Relaxed structures from a DFT study of the aqueous cleavage of the Sc-O bond of Sc(OH)2(H2O)-OSc(OH)2(H2O) (a cluster model of Sc2O3) by H3PO4; 3 further explicit waters

They can include metastable forms and fragments. Learned potentials proposed many of the starting structures.

The reactants' complex (17 H, 14 O, 1 P and 2 Sc atoms, singlet), relaxed in B3LYP-D4 in a continuum of water:
34
pbc="F F F"
O -0.347 -2.853 0.318
Sc 1.099 -1.731 -0.61
O -0.37 -1.085 -2.033
O 2.341 -3.103 -1.179
O 1.448 -0.692 1.17
Sc -0.029 0.29 2.223
O 0.892 2.108 1.542
O -0.039 0.825 4.078
O -1.681 0.692 0.975
O 1.121 2.179 -0.998
P -0.193 2.365 -1.785
O -0.073 3.774 -2.595
O -1.387 2.476 -0.847
O -0.342 1.338 -2.894
O 2.307 -0.089 -1.464
O -0.826 -1.691 2.551
O -2.542 -1.499 -0.374
H -0.685 -2.27 1.719
H -0.335 -0.132 -2.401
H 3.227 -2.968 -1.543
H -1.288 -1.214 -1.71
H 0.992 2.192 0.524
H 0.41 1.556 4.524
H -2.1 -0.09 0.53
H -1.566 1.412 0.254
H 1.889 0.823 -1.321
H 2.312 -0.252 1.189
H 0.582 2.962 1.878
H -0.008 4.545 -2.009
H 2.543 -0.142 -2.403
H -1.746 -1.804 2.835
H -1.884 -2.177 -0.06
H -0.311 -3.821 0.299
H -3.412 -1.924 -0.384

The products' complex (17 H, 14 O, 1 P and 2 Sc atoms, singlet), relaxed in B3LYP-D4 in a continuum of water:
34
pbc="F F F"
O 2.379 -0.214 -2.1
Sc 1.81 1.441 -0.777
O 2.101 -0.128 0.675
O 0.355 1.976 -2.036
O 0.77 2.429 0.838
Sc -2.028 -0.125 0.395
O -1.965 -1.841 1.794
O -1.246 1.114 1.787
O -1.975 1.337 -1.205
O -0.391 -3.435 0.47
P 0.029 -2.573 -0.698
O -0.763 -1.245 -0.741
O -0.408 -3.41 -2.014
O 1.526 -2.298 -0.792
O 3.35 2.589 -0.955
O -3.977 -0.198 0.274
O 0.814 -0.109 3.003
H 2.12 -0.154 -3.033
H 1.935 -1.029 0.286
H 0.433 1.767 -2.978
H 1.654 -0.119 1.571
H -1.36 -2.551 1.406
H -1.813 1.638 2.372
H -1.056 1.628 -1.563
H -2.524 2.132 -1.137
H 0.544 3.363 0.714
H -0.056 1.972 1.225
H -1.656 -1.67 2.697
H 3.465 3.336 -1.557
H 2.046 -1.1 -1.753
H -4.518 -0.827 0.772
H 0.569 -1.014 3.25
H -0.144 -2.986 -2.848
H -0.023 0.304 2.658

An intermediate (17 H, 14 O, 1 P and 2 Sc atoms, singlet), relaxed in B3LYP-D4 in a continuum of water:
34
pbc="F F F"
O -2.944 0.205 0.065
Sc -1.758 1.148 -1.569
O -1.874 2.845 -0.185
O -0.165 2.027 -2.462
O -0.73 -0.636 -1.59
Sc 1.058 -0.879 -0.455
O 1.379 -2.605 -1.837
O 1.852 0.571 -1.866
O -0.187 -2.214 0.803
O -1.357 -0.297 2.136
P -0.301 0.82 2.097
O 0.58 0.619 0.837
O 0.666 0.673 3.361
O -0.896 2.21 2.151
O -3.174 1.232 -2.897
O 2.776 -1.408 0.41
O 2.397 -1.3 3.046
H -2.409 -0.033 0.884
H -1.439 3.66 -0.481
H 1.115 1.235 -2.143
H -1.513 2.654 0.746
H 0.941 -2.627 -2.703
H -0.017 2.982 -2.406
H -0.721 -1.599 1.4
H 0.298 -2.813 1.392
H 2.626 1.092 -1.602
H -1.261 -1.436 -1.713
H 2.26 -2.993 -1.963
H -4.044 0.821 -2.791
H -3.704 0.715 0.385
H 3.371 -2.116 0.128
H 3.243 -1.116 3.481
H 1.329 -0.082 3.271
H 2.604 -1.356 2.066
